Relaxed crystal structures

Nd2NI3 (C2/m), relaxed in HSE06+D3:
{"group": "C2/m", "cell": {"a": 18.052, "b": 4.05, "c": 11.692, "beta": 120.54}, "sites": [["Nd", "4i", 0.0775, 0, 0.4537], ["Nd", "4i", 0.3693, 0, 0.2214], ["N", "4i", 0.0707, 0, 0.649], ["I", "4i", 0.1603, 0, 0.0173], ["I", "4i", 0.2709, 0, 0.3806], ["I", "4i", 0.4507, 0, 0.7736]]}

GaSiTe (R-3m), relaxed in HSE06+D3:
{"group": "R-3m", "cell": {"a": 3.943, "c": 33.931}, "sites": [["Ga", "6c", 0, 0, 0.2472], ["Si", "6c", 0, 0, 0.1772], ["Te", "6c", 0, 0, 0.3814]]}

Nd2SiI2 (R-3m), relaxed in HSE06+D3:
{"group": "R-3m", "cell": {"a": 4.277, "c": 31.403}, "sites": [["Nd", "6c", 0, 0, 0.3851], ["Si", "3a", 0, 0, 0], ["I", "6c", 0, 0, 0.217]]}

DyBiTe3 (R3m), relaxed in HSE06+D3:
{"group": "R3m", "cell": {"a": 4.269, "c": 30.307}, "sites": [["Dy", "3a", 0, 0, 0], ["Bi", "3a", 0, 0, 0.1997], ["Te", "3a", 0, 0, 0.3878], ["Te", "3a", 0, 0, 0.6045], ["Te", "3a", 0, 0, 0.8108]]}

TbTeI (Pmmn), relaxed in HSE06+D3:
{"group": "Pmmn", "origin": 2, "cell": {"a": 4.271, "b": 6.043, "c": 8.379}, "sites": [["Tb", "2a", 0.25, 0.25, 0.1386], ["Te", "2b", 0.25, 0.75, 0.1228], ["I", "2b", 0.25, 0.75, 0.6083]]}

ErBiCl6 (C2), relaxed in HSE06+D3:
{"group": "C2", "cell": {"a": 6.83, "b": 11.811, "c": 6.261, "beta": 111.27}, "sites": [["Er", "2a", 0, 0, 0], ["Bi", "2a", 0, 0.6679, 0], ["Cl", "4c", 0.2295, 0.8395, 0.2566], ["Cl", "4c", 0.2364, 0.0049, 0.7538], ["Cl", "4c", 0.2489, 0.1564, 0.2494]]}
